Relaxed structures from a DFT study of the aqueous cleavage of the Si-O bond of Si(OH)3-OAs(OH)2 (a cluster model of arsenic-doped oxide) by HF with H3O⁺; 3 further explicit waters, its parts already together

They can include metastable forms and fragments. Learned potentials proposed many of the starting structures.

The reactants' complex (1 As, 1 F, 15 H, 10 O and 1 Si atoms, charge +1, singlet), relaxed in B3LYP-D4 in a continuum of water:
28
pbc="F F F"
O 1.835 -2.36 -0.144
As 2.084 -1.294 -1.618
O 0.369 -1.34 -2.255
O 1.801 0.138 -0.592
Si 1.407 1.717 -0.578
O 1.241 2.192 0.962
O -0.019 1.998 -1.351
O 2.517 2.638 -1.344
F -2.436 1.474 2.1
O -1.78 -1.462 -0.646
O -0.047 0.405 2.558
O -0.221 -1.878 1.347
O -2.394 1.154 -0.255
H 2.032 -3.291 -0.349
H 0.353 -1.795 -3.116
H 0.824 1.56 1.6
H -0.088 1.791 -2.297
H 3.452 2.548 -1.107
H -0.956 0.797 2.533
H -2.419 -2.147 -0.901
H -2.422 1.343 1.045
H -1.058 -1.468 -1.331
H 0.205 0.355 3.494
H -0.114 -0.991 1.844
H 0.631 -2.073 0.824
H -0.936 -1.743 0.627
H -1.572 1.552 -0.632
H -2.286 0.182 -0.418

The products' complex (1 As, 1 F, 15 H, 10 O and 1 Si atoms, charge +1, singlet), relaxed in B3LYP-D4 in a continuum of water:
28
pbc="F F F"
O 3.104 0.292 0.115
As 3.36 -1.296 -0.713
O 2.309 -2.211 0.487
O 2.05 -0.882 -1.909
Si -1.457 0.522 -1.865
O -0.568 -0.809 -1.532
O -2.918 0.372 -1.191
O -0.664 1.891 -1.541
F -1.752 0.556 -3.447
O -0.621 0.251 2.175
O 0.926 1.842 0.589
O -3.233 0.815 1.456
O -0.231 -1.822 0.859
H 3.785 0.427 0.798
H 2.537 -3.158 0.473
H 0.417 -0.805 -1.709
H -3.047 0.537 -0.222
H -0.052 1.922 -0.753
H 1.255 2.697 0.905
H -1.558 0.496 1.987
H -0.384 -0.959 1.472
H 2.245 -1.31 -2.761
H 1.728 1.291 0.403
H -0.073 0.912 1.681
H 0.769 -1.98 0.775
H -3.88 0.221 1.871
H -3.548 1.712 1.658
H -0.502 -1.524 -0.061

An intermediate (1 As, 1 F, 15 H, 10 O and 1 Si atoms, charge +1, singlet), relaxed in B3LYP-D4 in a continuum of water:
28
pbc="F F F"
O -2.195 -1.336 0.588
As -2.411 0.496 0.479
O -1.73 0.864 2.133
O -0.824 0.648 -0.303
Si 0.174 1.927 -0.651
O 1.289 2.385 0.49
O 0.276 2.424 -2.231
O 1.492 0.627 -1.163
F -0.957 3.119 -0.217
O 1.753 -1.177 0.799
O -0.107 -2.382 -0.493
O 0.322 -1.198 -2.81
O 0.641 -0.201 2.992
H -0.464 -0.867 -3.275
H -2.447 1.027 2.77
H 0.987 3.095 1.074
H -0.319 3.156 -2.452
H 0.444 -0.885 3.649
H 0.666 -1.983 0.055
H 1.721 0.014 -0.409
H -0.238 0.159 2.719
H 1.376 -0.833 1.665
H -0.965 -1.99 -0.094
H 1.151 0.025 -1.874
H 0.832 -1.692 -3.473
H -0.004 -1.996 -1.42
H -3.043 -1.789 0.442
H 2.581 -1.637 1.008

An intermediate (1 As, 1 F, 15 H, 10 O and 1 Si atoms, charge +1, singlet), relaxed in B3LYP-D4 in a continuum of water:
28
pbc="F F F"
O -1.091 0.519 -2.612
As -0.633 1.972 -1.517
O -2.288 2.61 -1.265
O -0.467 0.937 -0.06
Si -1.491 0.019 1.063
O -2.884 0.641 0.367
O -0.739 0.777 2.364
O -0.796 -1.414 0.478
F -2.457 -0.922 2.152
O 2.048 0.657 0.25
O 0.098 -1.61 -1.867
O 1.932 0.171 2.741
O 2.699 -1.245 -1.473
H -1.015 0.775 -3.548
H -2.777 1.962 -0.692
H -3.711 0.336 0.767
H -1.129 0.517 3.213
H -1.128 -2.224 0.895
H -0.248 -1.595 -0.888
H 2.161 0.419 1.246
H 2.363 -0.096 -0.334
H 1.025 0.756 0.114
H 1.092 -1.486 -1.816
H -0.317 -0.76 -2.275
H 0.977 0.427 2.75
H 2.384 0.819 3.304
H 3.151 -2.042 -1.148
H 3.241 -0.92 -2.212

An intermediate (1 As, 1 F, 15 H, 10 O and 1 Si atoms, charge +1, singlet), relaxed in B3LYP-D4 in a continuum of water:
28
pbc="F F F"
O 0.728 -1.465 -2.744
As 1.388 -0.098 -1.786
O 1.905 -1.259 -0.506
O -0.261 0.386 -0.975
Si -0.769 2.053 -0.296
O -1.536 2.426 -1.718
O -1.58 1.186 0.902
O 0.872 2.322 -0.081
F -1.205 3.542 0.369
O -0.215 -0.558 2.249
O -0.085 -2.63 0.733
O -2.008 -1.527 -0.885
O 2.059 0.502 1.631
H 0.535 -1.168 -3.651
H 2.198 -0.744 0.282
H -1.477 1.748 -2.406
H -2.106 1.738 1.503
H 1.098 3.226 0.186
H -0.962 -0.357 -0.976
H 0.721 -0.167 2.137
H -0.823 0.086 1.743
H -0.211 -1.44 1.726
H 0.148 -3.5 1.092
H 0.695 -2.31 0.211
H -1.472 -2.145 -0.338
H -2.095 -1.96 -1.748
H 2.7 0.851 2.27
H 1.757 1.262 1.076
